Relaxed structures from a DFT study of Ga on Ge's site at the intrinsic stacking fault on (111) in Ge (Fd-3m)

They can include metastable forms, forms that only their symmetry keeps from distorting, and reference structures, such as a clean host or a free molecule. Many lattices were held, and may come from another functional. Learned potentials proposed many of the starting structures, and made any amorphous part.

A periodic cell with the fault and a point defect at one site (1 Ga and 191 Ge atoms), relaxed in r2SCAN:
192
Lattice="12.0491 -6.9566 0 0 13.9131 0 0 0 26.2725" pbc="T T T"
Ge 6.022 -3.477 2.436
Ge 10.041 -3.478 2.438
Ge 0 0 2.439
Ge 4.017 0.001 2.438
Ge 8.033 0 2.441
Ge 2.009 3.478 2.438
Ge 6.028 3.48 2.436
Ge 10.042 3.478 2.438
Ge 0 6.953 2.437
Ge 4.017 6.956 2.441
Ge 8.033 6.957 2.438
Ge 2.008 10.435 2.438
Ge 8.029 -4.636 3.255
Ge 2.009 -1.16 3.26
Ge 6.024 -1.159 3.262
Ge 10.041 -1.161 3.262
Ge 0 2.32 3.26
Ge 4.02 2.321 3.255
Ge 8.034 2.319 3.262
Ge 2.009 5.796 3.262
Ge 6.026 5.798 3.262
Ge 10.041 5.797 3.261
Ge 0 9.271 3.256
Ge 4.016 9.276 3.262
Ge 8.031 -4.637 5.712
Ge 2.007 -1.159 5.718
Ge 6.023 -1.159 5.721
Ge 10.042 -1.162 5.722
Ge 0.001 2.316 5.718
Ge 4.019 2.32 5.712
Ge 8.034 2.32 5.722
Ge 2.008 5.795 5.722
Ge 6.026 5.797 5.722
Ge 10.043 5.798 5.718
Ge 0 9.272 5.712
Ge 4.015 9.276 5.722
Ge 10.035 -5.794 6.534
Ge 4.014 -2.317 6.545
Ge 8.031 -2.32 6.541
Ge 2.015 1.163 6.534
Ge 6.025 1.161 6.541
Ge 10.043 1.158 6.541
Ge 0 4.634 6.545
Ge 4.018 4.637 6.541
Ge 8.036 4.639 6.545
Ge 2.007 8.115 6.541
Ge 6.025 8.118 6.541
Ge 0.001 11.586 6.534
Ge 10.059 -5.808 8.983
Ge 4.012 -2.317 9.003
Ge 8.037 -2.323 8.998
Ge 1.992 1.149 8.983
Ge 6.02 1.158 8.998
Ge 10.042 1.163 8.998
Ge 0 4.631 9.003
Ge 4.013 4.634 8.998
Ge 8.038 4.64 9.003
Ge 2.007 8.12 8.998
Ge 6.03 8.114 8.998
Ge 0 11.613 8.984
Ge 6.023 -3.478 9.822
Ge 10.041 -3.491 9.826
Ge 0 -0.001 9.846
Ge 4.007 0.006 9.826
Ge 8.033 -0.001 9.819
Ge 2.009 3.466 9.827
Ge 6.027 3.479 9.822
Ge 10.052 3.483 9.826
Ge 0 6.953 9.822
Ge 4.017 6.956 9.819
Ge 8.043 6.962 9.826
Ge 1.998 10.439 9.827
Ge 6.019 -3.476 12.297
Ge 10.027 -3.494 12.304
Ga 0.001 -0.002 12.287
Ge 4.012 0.018 12.303
Ge 8.033 -0.001 12.292
Ge 2.023 3.464 12.304
Ge 6.031 3.481 12.297
Ge 10.061 3.471 12.304
Ge 0 6.948 12.297
Ge 4.017 6.956 12.292
Ge 8.038 6.975 12.304
Ge 1.989 10.428 12.304
Ge 10.064 -5.811 13.115
Ge 4.005 -2.313 13.113
Ge 8.029 -2.315 13.118
Ge 1.987 1.146 13.116
Ge 6.032 1.159 13.118
Ge 10.038 1.152 13.118
Ge 0 4.623 13.113
Ge 4.021 4.643 13.118
Ge 8.045 4.644 13.113
Ge 2.011 8.109 13.118
Ge 6.019 8.115 13.118
Ge 0.001 11.617 13.115
Ge 10.032 -5.792 15.58
Ge 4.013 -2.318 15.59
Ge 8.033 -2.319 15.592
Ge 2.019 1.165 15.58
Ge 6.025 1.159 15.592
Ge 10.041 1.159 15.592
Ge 0 4.633 15.59
Ge 4.016 4.637 15.592
Ge 8.037 4.639 15.59
Ge 2.008 8.115 15.592
Ge 6.025 8.115 15.592
Ge 0.001 11.582 15.58
Ge 6.022 -3.478 16.416
Ge 10.041 -3.482 16.421
Ge 0.001 -0.001 16.401
Ge 4.015 0.001 16.421
Ge 8.033 -0.001 16.419
Ge 2.009 3.475 16.422
Ge 6.028 3.48 16.416
Ge 10.045 3.479 16.422
Ge 0 6.953 16.416
Ge 4.017 6.956 16.419
Ge 8.036 6.958 16.421
Ge 2.006 10.435 16.422
Ge 6.025 -3.479 18.873
Ge 10.042 -3.476 18.875
Ge 0.001 0 18.858
Ge 4.018 -0.002 18.875
Ge 8.033 0 18.874
Ge 2.008 3.481 18.875
Ge 6.025 3.478 18.873
Ge 10.039 3.478 18.875
Ge 0 6.957 18.873
Ge 4.017 6.957 18.874
Ge 8.032 6.954 18.875
Ge 2.011 10.434 18.875
Ge 8.034 -4.638 19.693
Ge 2.006 -1.158 19.692
Ge 6.026 -1.16 19.696
Ge 10.041 -1.159 19.696
Ge 0 2.315 19.691
Ge 4.016 2.319 19.694
Ge 8.032 2.319 19.697
Ge 2.008 5.798 19.697
Ge 6.024 5.797 19.696
Ge 10.045 5.799 19.691
Ge 0 9.276 19.694
Ge 4.018 9.275 19.696
Ge 2.008 -1.159 22.15
Ge 0 2.318 22.15
Ge 10.042 5.798 22.15
Ge 8.033 -4.638 22.152
Ge 6.026 -1.16 22.154
Ge 10.042 -1.158 22.154
Ge 4.017 2.319 22.152
Ge 8.032 2.318 22.154
Ge 2.009 5.798 22.154
Ge 6.024 5.797 22.154
Ge 0 9.275 22.152
Ge 4.018 9.275 22.154
Ge 10.042 -5.797 22.973
Ge 4.016 -2.318 22.972
Ge 8.034 -2.319 22.975
Ge 2.008 1.159 22.973
Ge 6.024 1.159 22.975
Ge 10.041 1.16 22.975
Ge 0 4.637 22.973
Ge 4.016 4.638 22.975
Ge 8.034 4.638 22.972
Ge 2.009 8.117 22.975
Ge 6.026 8.116 22.975
Ge 0 11.595 22.973
Ge 10.041 -5.797 25.431
Ge 4.016 -2.318 25.43
Ge 8.033 -2.319 25.433
Ge 2.009 1.159 25.431
Ge 6.025 1.159 25.433
Ge 10.042 1.159 25.433
Ge 0 4.636 25.43
Ge 4.017 4.638 25.433
Ge 8.035 4.638 25.43
Ge 2.009 8.116 25.433
Ge 6.025 8.116 25.432
Ge 0.001 11.594 25.431
Ge 6.023 -3.477 26.251
Ge 10.041 -3.478 26.253
Ge 0 0 26.253
Ge 4.017 0 26.253
Ge 8.033 0 26.255
Ge 2.009 3.478 26.253
Ge 6.027 3.479 26.252
Ge 10.042 3.478 26.253
Ge 0.001 6.954 26.252
Ge 4.017 6.957 26.255
Ge 8.033 6.957 26.253
Ge 2.009 10.435 26.253

A periodic cell with the fault and a point defect at one site (1 Ga and 191 Ge atoms), relaxed in r2SCAN:
192
Lattice="12.0491 -6.9566 0 0 13.9131 0 0 0 26.2725" pbc="T T T"
Ge 6.022 -3.476 2.436
Ge 10.042 -3.48 2.441
Ge 0.001 0 2.443
Ge 4.015 0 2.441
Ge 8.033 0 2.442
Ge 2.008 3.476 2.441
Ge 6.029 3.481 2.436
Ge 10.043 3.48 2.441
Ge 0.001 6.952 2.437
Ge 4.017 6.956 2.442
Ge 8.036 6.957 2.441
Ge 2.008 10.436 2.441
Ge 8.028 -4.635 3.256
Ge 2.009 -1.159 3.269
Ge 6.023 -1.159 3.263
Ge 10.042 -1.161 3.263
Ge 0.001 2.318 3.269
Ge 4.022 2.322 3.256
Ge 8.035 2.32 3.263
Ge 2.009 5.795 3.263
Ge 6.027 5.798 3.263
Ge 10.042 5.797 3.269
Ge 0.001 9.27 3.256
Ge 4.015 9.276 3.263
Ge 8.033 -4.637 5.711
Ge 2.001 -1.155 5.728
Ge 6.023 -1.159 5.722
Ge 10.042 -1.163 5.722
Ge 0.001 2.309 5.728
Ge 4.018 2.319 5.711
Ge 8.036 2.321 5.722
Ge 2.008 5.794 5.722
Ge 6.028 5.798 5.722
Ge 10.05 5.802 5.728
Ge 0.001 9.274 5.711
Ge 4.015 9.277 5.722
Ge 4.012 -2.316 6.544
Ge 8.031 -2.32 6.54
Ge 6.026 1.162 6.54
Ge 10.044 1.157 6.54
Ge 0.001 4.631 6.545
Ge 4.02 4.636 6.54
Ge 8.039 4.641 6.544
Ge 2.006 8.114 6.54
Ge 6.025 8.119 6.54
Ge 10.029 -5.79 6.554
Ge 2.022 1.166 6.554
Ge 0.001 11.579 6.553
Ge 10.066 -5.811 9.001
Ge 4.007 -2.313 9.003
Ge 8.03 -2.315 8.997
Ge 1.986 1.146 9.001
Ge 6.03 1.16 8.997
Ge 10.039 1.154 8.997
Ge 0 4.626 9.003
Ge 4.02 4.642 8.997
Ge 8.044 4.643 9.003
Ge 2.011 8.111 8.997
Ge 6.02 8.116 8.997
Ge 0.001 11.62 9.001
Ge 6.02 -3.476 9.814
Ge 10.028 -3.493 9.806
Ga 0.002 -0.001 9.82
Ge 4.012 0.018 9.806
Ge 8.033 0 9.815
Ge 2.022 3.464 9.806
Ge 6.03 3.481 9.814
Ge 10.06 3.473 9.806
Ge 0 6.95 9.814
Ge 4.017 6.956 9.815
Ge 8.039 6.975 9.806
Ge 1.99 10.43 9.806
Ge 6.023 -3.478 12.289
Ge 10.041 -3.491 12.284
Ge 0 -0.001 12.263
Ge 4.006 0.006 12.284
Ge 8.033 -0.001 12.289
Ge 2.009 3.466 12.284
Ge 6.026 3.479 12.289
Ge 10.052 3.483 12.284
Ge 0 6.954 12.289
Ge 4.017 6.956 12.289
Ge 8.043 6.963 12.284
Ge 1.998 10.44 12.284
Ge 10.059 -5.808 13.132
Ge 4.012 -2.316 13.112
Ge 8.037 -2.322 13.116
Ge 1.991 1.149 13.132
Ge 6.02 1.157 13.116
Ge 10.041 1.164 13.116
Ge 0 4.632 13.112
Ge 4.012 4.635 13.116
Ge 8.038 4.64 13.112
Ge 2.008 8.121 13.116
Ge 6.03 8.113 13.116
Ge 0 11.614 13.132
Ge 10.035 -5.794 15.599
Ge 4.015 -2.318 15.588
Ge 8.033 -2.32 15.591
Ge 2.014 1.163 15.599
Ge 6.024 1.159 15.591
Ge 10.041 1.16 15.591
Ge 0 4.635 15.588
Ge 4.016 4.637 15.591
Ge 8.035 4.639 15.588
Ge 2.008 8.116 15.591
Ge 6.025 8.116 15.591
Ge 0 11.588 15.599
Ge 6.023 -3.478 16.416
Ge 10.041 -3.477 16.422
Ge 0 0 16.416
Ge 4.018 -0.001 16.422
Ge 8.033 0 16.416
Ge 2.008 3.48 16.423
Ge 6.026 3.479 16.416
Ge 10.04 3.477 16.422
Ge 0 6.955 16.416
Ge 4.016 6.956 16.416
Ge 8.032 6.956 16.422
Ge 2.009 10.434 16.422
Ge 6.024 -3.478 18.872
Ge 10.041 -3.476 18.877
Ge 0 0 18.871
Ge 4.018 -0.002 18.877
Ge 8.033 0 18.873
Ge 2.008 3.481 18.877
Ge 6.024 3.478 18.872
Ge 10.039 3.477 18.877
Ge 0 6.957 18.873
Ge 4.016 6.956 18.873
Ge 8.031 6.955 18.877
Ge 2.01 10.434 18.877
Ge 8.033 -4.638 19.695
Ge 2.007 -1.159 19.695
Ge 6.026 -1.16 19.697
Ge 10.041 -1.158 19.697
Ge 0 2.318 19.695
Ge 4.016 2.319 19.695
Ge 8.031 2.318 19.697
Ge 2.008 5.799 19.697
Ge 6.023 5.796 19.697
Ge 10.042 5.798 19.695
Ge 0 9.275 19.695
Ge 4.018 9.274 19.697
Ge 8.033 -4.638 22.153
Ge 2.008 -1.159 22.153
Ge 6.026 -1.16 22.155
Ge 10.041 -1.158 22.155
Ge 0 2.318 22.153
Ge 4.016 2.319 22.153
Ge 8.032 2.318 22.155
Ge 2.008 5.798 22.155
Ge 6.024 5.797 22.154
Ge 10.041 5.797 22.153
Ge 0 9.275 22.153
Ge 4.017 9.275 22.154
Ge 10.041 -5.797 22.976
Ge 4.016 -2.318 22.974
Ge 8.033 -2.319 22.977
Ge 2.008 1.159 22.976
Ge 6.024 1.159 22.977
Ge 10.041 1.16 22.977
Ge 0 4.637 22.974
Ge 4.016 4.638 22.977
Ge 8.033 4.638 22.974
Ge 2.009 8.117 22.977
Ge 6.025 8.116 22.977
Ge 0 11.594 22.976
Ge 10.042 -5.797 25.433
Ge 4.015 -2.318 25.431
Ge 8.033 -2.319 25.434
Ge 2.008 1.159 25.433
Ge 6.025 1.159 25.434
Ge 10.042 1.16 25.434
Ge 0 4.636 25.431
Ge 4.017 4.637 25.434
Ge 8.035 4.639 25.431
Ge 2.009 8.116 25.434
Ge 6.025 8.116 25.434
Ge 0.001 11.595 25.433
Ge 6.023 -3.477 26.252
Ge 10.042 -3.479 26.256
Ge 0 0 26.258
Ge 4.016 0 26.256
Ge 8.033 0 26.256
Ge 2.008 3.478 26.256
Ge 6.027 3.48 26.252
Ge 10.041 3.479 26.256
Ge 0.001 6.954 26.253
Ge 4.017 6.957 26.256
Ge 8.034 6.956 26.256
Ge 2.009 10.435 26.256

A periodic cell with the fault and a point defect at one site (1 Ga and 191 Ge atoms), relaxed in r2SCAN:
192
Lattice="12.0491 -6.9566 0 0 13.9131 0 0 0 26.2725" pbc="T T T"
Ge 6.024 -3.477 2.442
Ge 10.039 -3.476 2.434
Ge 0.003 0.002 2.442
Ge 4.015 0.002 2.442
Ge 8.032 0.001 2.443
Ge 2.009 3.477 2.441
Ge 6.027 3.48 2.434
Ge 10.042 3.48 2.442
Ge 0.001 6.956 2.442
Ge 4.017 6.956 2.442
Ge 8.035 6.957 2.442
Ge 2.009 10.432 2.433
Ge 8.033 -4.636 3.263
Ge 12.043 -4.633 3.259
Ge 6.023 -1.158 3.266
Ge 10.04 -1.16 3.263
Ge 4.024 2.323 3.259
Ge 8.033 2.321 3.263
Ge 2.009 5.796 3.266
Ge 6.026 5.797 3.263
Ge 10.043 5.799 3.266
Ge 0.002 9.275 3.263
Ge 4.015 9.275 3.263
Ge 2.009 12.746 3.259
Ge 8.038 -4.64 5.723
Ge 6.021 -1.157 5.725
Ge 10.046 -1.163 5.723
Ge 2.008 -1.139 5.711
Ge 0.018 2.309 5.711
Ge 3.999 2.309 5.712
Ge 8.028 2.317 5.723
Ge 2.008 5.793 5.725
Ge 6.02 5.794 5.723
Ge 10.045 5.8 5.725
Ge 0.001 9.281 5.723
Ge 4.016 9.282 5.723
Ge 10.051 -5.793 6.545
Ge 4.008 -2.312 6.546
Ge 8.032 -2.318 6.54
Ge 6.015 1.164 6.546
Ge 10.041 1.16 6.537
Ge 0.001 4.628 6.546
Ge 4.016 4.628 6.546
Ge 8.034 4.638 6.54
Ge 2.009 8.116 6.54
Ge 6.025 8.116 6.537
Ge 0.009 11.601 6.545
Ge 2.008 1.16 6.569
Ge 4.029 -2.305 9.005
Ge 8.038 -2.322 8.998
Ge 6.019 1.142 9.005
Ga 2.006 1.158 8.996
Ge 10.04 1.159 8.994
Ge 0.018 4.642 9.005
Ge 3.998 4.642 9.005
Ge 8.027 4.634 8.998
Ge 12.036 4.651 9.005
Ge 2.008 8.123 8.998
Ge 6.024 8.116 8.994
Ge 10.046 8.098 9.005
Ge 10.051 -3.484 9.81
Ge 0.02 0.012 9.812
Ge 3.994 0.013 9.811
Ge 8.038 0 9.813
Ge 12.046 0.005 9.813
Ge 2.008 3.453 9.811
Ge 6.014 3.472 9.81
Ge 10.038 3.473 9.813
Ge 4.019 6.961 9.813
Ge 8.027 6.957 9.813
Ge 2.008 10.447 9.81
Ge 6.027 10.43 9.813
Ge 6.024 -3.478 12.288
Ge 10.043 -3.48 12.286
Ge 4.026 -0.005 12.277
Ge 8.032 0.001 12.288
Ge 2.008 3.489 12.277
Ge 6.022 3.477 12.286
Ge 10.042 3.478 12.288
Ge -0.001 6.956 12.288
Ge 4.017 6.956 12.288
Ge 8.033 6.957 12.288
Ge 12.04 6.951 12.277
Ge 2.008 10.438 12.286
Ge 10.043 -5.798 13.123
Ge 4.017 -2.316 13.122
Ge 8.034 -2.32 13.117
Ge 2.008 1.16 13.103
Ge 6.022 1.158 13.122
Ge 10.041 1.159 13.119
Ge 0.002 4.637 13.123
Ge 4.014 4.637 13.122
Ge 8.031 4.637 13.117
Ge 2.008 8.118 13.116
Ge 6.025 8.116 13.118
Ge 0 11.597 13.123
Ge 10.04 -5.796 15.594
Ge 8.033 -2.319 15.591
Ge 12.048 -2.318 15.594
Ge 2.008 1.16 15.577
Ge 6.026 1.161 15.594
Ge 10.041 1.159 15.592
Ge 4.018 4.638 15.594
Ge 8.033 4.638 15.591
Ge 2.008 8.116 15.591
Ge 6.025 8.116 15.592
Ge 0 11.593 15.594
Ge 4.016 11.593 15.594
Ge 6.025 -3.478 16.419
Ge 10.04 -3.478 16.421
Ge 0.003 0.002 16.415
Ge 4.014 0.001 16.415
Ge 8.033 0 16.419
Ge 2.008 3.476 16.415
Ge 6.025 3.479 16.421
Ge 10.041 3.478 16.419
Ge 0 6.957 16.419
Ge 4.016 6.957 16.419
Ge 8.033 6.956 16.419
Ge 2.008 10.434 16.421
Ge 6.025 -3.478 18.874
Ge 10.041 -3.478 18.876
Ge 0.001 0 18.871
Ge 4.016 0 18.871
Ge 8.034 -0.001 18.875
Ge 2.008 3.477 18.871
Ge 6.025 3.478 18.876
Ge 10.04 3.478 18.875
Ge 0 6.957 18.875
Ge 4.016 6.957 18.874
Ge 8.032 6.956 18.875
Ge 2.008 10.435 18.876
Ge 8.033 -4.638 19.696
Ge 2.008 -1.159 19.695
Ge 6.024 -1.159 19.694
Ge 10.042 -1.159 19.697
Ge 0.001 2.318 19.695
Ge 4.016 2.318 19.695
Ge 8.033 2.318 19.697
Ge 2.008 5.796 19.693
Ge 6.024 5.797 19.697
Ge 10.042 5.798 19.693
Ge 0 9.276 19.697
Ge 4.017 9.276 19.696
Ge 8.033 -4.638 22.154
Ge 2.008 -1.159 22.154
Ge 6.024 -1.159 22.151
Ge 10.042 -1.159 22.154
Ge 0.001 2.319 22.154
Ge 4.016 2.319 22.154
Ge 8.033 2.319 22.154
Ge 2.009 5.796 22.151
Ge 6.025 5.798 22.154
Ge 10.042 5.798 22.151
Ge 0 9.276 22.154
Ge 4.017 9.276 22.154
Ge 10.041 -5.797 22.975
Ge 4.017 -2.318 22.975
Ge 8.032 -2.318 22.973
Ge 2.009 1.16 22.977
Ge 6.025 1.159 22.976
Ge 10.041 1.159 22.977
Ge 0.001 4.638 22.975
Ge 4.016 4.638 22.975
Ge 8.035 4.639 22.974
Ge 2.009 8.114 22.973
Ge 6.025 8.116 22.977
Ge 0 11.595 22.975
Ge 10.042 -5.797 25.433
Ge 4.017 -2.318 25.433
Ge 8.031 -2.317 25.43
Ge 2.009 1.16 25.435
Ge 6.025 1.16 25.433
Ge 10.042 1.16 25.435
Ge 0 4.638 25.433
Ge 4.017 4.638 25.433
Ge 8.036 4.639 25.43
Ge 2.009 8.114 25.43
Ge 6.025 8.116 25.435
Ge 0.001 11.595 25.433
Ge 6.025 -3.478 26.256
Ge 10.038 -3.476 26.25
Ge 0 0 26.257
Ge 4.018 0 26.257
Ge 8.033 0 26.256
Ge 2.009 3.479 26.257
Ge 6.028 3.48 26.251
Ge 10.042 3.479 26.256
Ge 0.001 6.956 26.256
Ge 4.017 6.956 26.256
Ge 8.034 6.957 26.256
Ge 2.009 10.432 26.25

A periodic cell with the fault and a point defect at one site (1 Ga and 191 Ge atoms), relaxed in r2SCAN:
192
Lattice="12.0491 -6.9566 0 0 13.9131 0 0 0 26.2725" pbc="T T T"
Ge 0 0.001 0.009
Ge 6.03 -3.481 2.442
Ga 0.001 -0.001 2.437
Ge 8.033 0.001 2.44
Ge 6.019 3.475 2.442
Ge 0 6.964 2.442
Ge 4.017 6.957 2.44
Ge 10.059 -3.474 2.451
Ge 4.011 -0.017 2.45
Ge 1.991 3.482 2.45
Ge 10.029 3.493 2.45
Ge 8.039 6.939 2.45
Ge 2.021 10.449 2.45
Ge 1.986 -1.146 3.249
Ge 0 2.291 3.249
Ge 10.065 5.812 3.249
Ge 8.042 -4.643 3.251
Ge 6.03 -1.16 3.254
Ge 10.039 -1.155 3.255
Ge 4.007 2.314 3.251
Ge 8.031 2.315 3.254
Ge 2.01 5.801 3.255
Ge 6.02 5.797 3.254
Ge 0 9.287 3.251
Ge 4.019 9.272 3.254
Ge 8.038 -4.641 5.711
Ge 2.021 -1.166 5.699
Ge 6.025 -1.162 5.714
Ge 10.043 -1.158 5.714
Ge 0 2.333 5.699
Ge 4.012 2.316 5.711
Ge 8.031 2.32 5.714
Ge 2.006 5.799 5.714
Ge 6.024 5.795 5.714
Ge 10.029 5.791 5.699
Ge 0 9.282 5.711
Ge 4.019 9.277 5.714
Ge 10.049 -5.801 6.526
Ge 4.017 -2.319 6.542
Ge 8.035 -2.321 6.533
Ge 2 1.155 6.526
Ge 6.023 1.159 6.533
Ge 10.042 1.162 6.533
Ge 0 4.638 6.542
Ge 4.015 4.636 6.533
Ge 8.032 4.638 6.542
Ge 2.008 8.119 6.533
Ge 6.027 8.116 6.533
Ge 0 11.604 6.526
Ge 10.042 -5.797 8.982
Ge 4.021 -2.321 8.995
Ge 8.034 -2.319 8.989
Ge 2.008 1.159 8.982
Ge 6.023 1.159 8.989
Ge 10.041 1.161 8.989
Ge 0 4.644 8.994
Ge 4.015 4.638 8.989
Ge 8.028 4.635 8.994
Ge 2.008 8.118 8.989
Ge 6.026 8.116 8.989
Ge 0 11.595 8.982
Ge 6.028 -3.48 9.82
Ge 10.042 -3.479 9.815
Ge 0 0 9.813
Ge 4.015 0 9.815
Ge 8.033 0 9.815
Ge 2.007 3.477 9.815
Ge 6.021 3.477 9.82
Ge 10.041 3.48 9.815
Ge 0 6.961 9.82
Ge 4.016 6.957 9.815
Ge 8.035 6.957 9.815
Ge 2.008 10.437 9.815
Ge 6.026 -3.478 12.292
Ge 10.041 -3.478 12.289
Ge 0 0.001 12.287
Ge 4.016 0.002 12.289
Ge 8.033 0.001 12.289
Ge 2.008 3.479 12.289
Ge 6.023 3.478 12.292
Ge 10.041 3.479 12.289
Ge 0 6.96 12.292
Ge 4.016 6.958 12.289
Ge 8.033 6.958 12.289
Ge 2.008 10.436 12.289
Ge 10.042 -5.796 13.121
Ge 4.016 -2.318 13.119
Ge 8.034 -2.317 13.122
Ge 2.008 1.16 13.121
Ge 6.024 1.159 13.122
Ge 10.04 1.161 13.122
Ge 0 4.639 13.119
Ge 4.015 4.639 13.122
Ge 8.033 4.639 13.119
Ge 2.009 8.118 13.122
Ge 6.025 8.116 13.122
Ge 0 11.596 13.121
Ge 10.041 -5.796 15.595
Ge 4.015 -2.317 15.592
Ge 8.033 -2.317 15.595
Ge 2.008 1.161 15.595
Ge 6.025 1.161 15.595
Ge 10.04 1.161 15.595
Ge 0 4.638 15.592
Ge 4.016 4.64 15.595
Ge 8.033 4.64 15.592
Ge 2.009 8.118 15.595
Ge 6.024 8.117 15.596
Ge 0 11.596 15.595
Ge 6.023 -3.476 16.419
Ge 10.041 -3.477 16.421
Ge 0 0.002 16.422
Ge 4.016 0.001 16.421
Ge 8.033 0.002 16.423
Ge 2.008 3.48 16.421
Ge 6.026 3.481 16.419
Ge 10.04 3.48 16.421
Ge 0 6.957 16.419
Ge 4.016 6.958 16.423
Ge 8.033 6.958 16.421
Ge 2.008 10.437 16.421
Ge 6.022 -3.475 18.874
Ge 10.041 -3.476 18.877
Ge 0 0.002 18.878
Ge 4.016 0.002 18.877
Ge 8.032 0.002 18.879
Ge 2.008 3.48 18.877
Ge 6.026 3.481 18.874
Ge 10.041 3.48 18.877
Ge 0 6.956 18.874
Ge 4.016 6.958 18.879
Ge 8.032 6.958 18.877
Ge 2.008 10.436 18.877
Ge 8.03 -4.634 19.694
Ge 2.008 -1.158 19.699
Ge 6.024 -1.158 19.7
Ge 10.041 -1.158 19.7
Ge 0 2.321 19.699
Ge 4.019 2.322 19.694
Ge 8.033 2.321 19.7
Ge 2.008 5.798 19.7
Ge 6.025 5.799 19.7
Ge 10.04 5.799 19.699
Ge 0 9.274 19.694
Ge 4.016 9.277 19.7
Ge 8.03 -4.635 22.15
Ge 4.019 2.322 22.15
Ge 0 9.274 22.15
Ge 2.006 -1.157 22.157
Ge 6.024 -1.158 22.159
Ge 10.041 -1.159 22.159
Ge 0 2.319 22.157
Ge 8.033 2.321 22.159
Ge 2.007 5.798 22.159
Ge 6.025 5.799 22.159
Ge 10.042 5.8 22.157
Ge 4.016 9.277 22.159
Ge 10.034 -5.792 22.974
Ge 4.015 -2.316 22.981
Ge 8.032 -2.318 22.979
Ge 2.015 1.165 22.974
Ge 6.024 1.162 22.979
Ge 10.042 1.161 22.979
Ge 0 4.637 22.981
Ge 4.017 4.638 22.979
Ge 8.034 4.64 22.981
Ge 2.007 8.117 22.979
Ge 6.025 8.118 22.979
Ge 0 11.588 22.974
Ge 10.058 -5.806 25.426
Ge 4.013 -2.316 25.44
Ge 8.037 -2.322 25.438
Ge 1.992 1.151 25.426
Ge 6.019 1.158 25.438
Ge 10.042 1.167 25.438
Ge 0 4.634 25.44
Ge 4.012 4.635 25.438
Ge 8.037 4.641 25.44
Ge 2.007 8.123 25.438
Ge 6.03 8.115 25.438
Ge 0 11.615 25.426
Ge 6.024 -3.477 26.255
Ge 10.042 -3.488 26.261
Ge 4.007 0.005 26.261
Ge 8.033 0.001 26.254
Ge 2.007 3.469 26.261
Ge 6.026 3.48 26.255
Ge 10.049 3.486 26.261
Ge 0 6.956 26.256
Ge 4.016 6.957 26.254
Ge 8.042 6.961 26.261
Ge 2 10.442 26.261
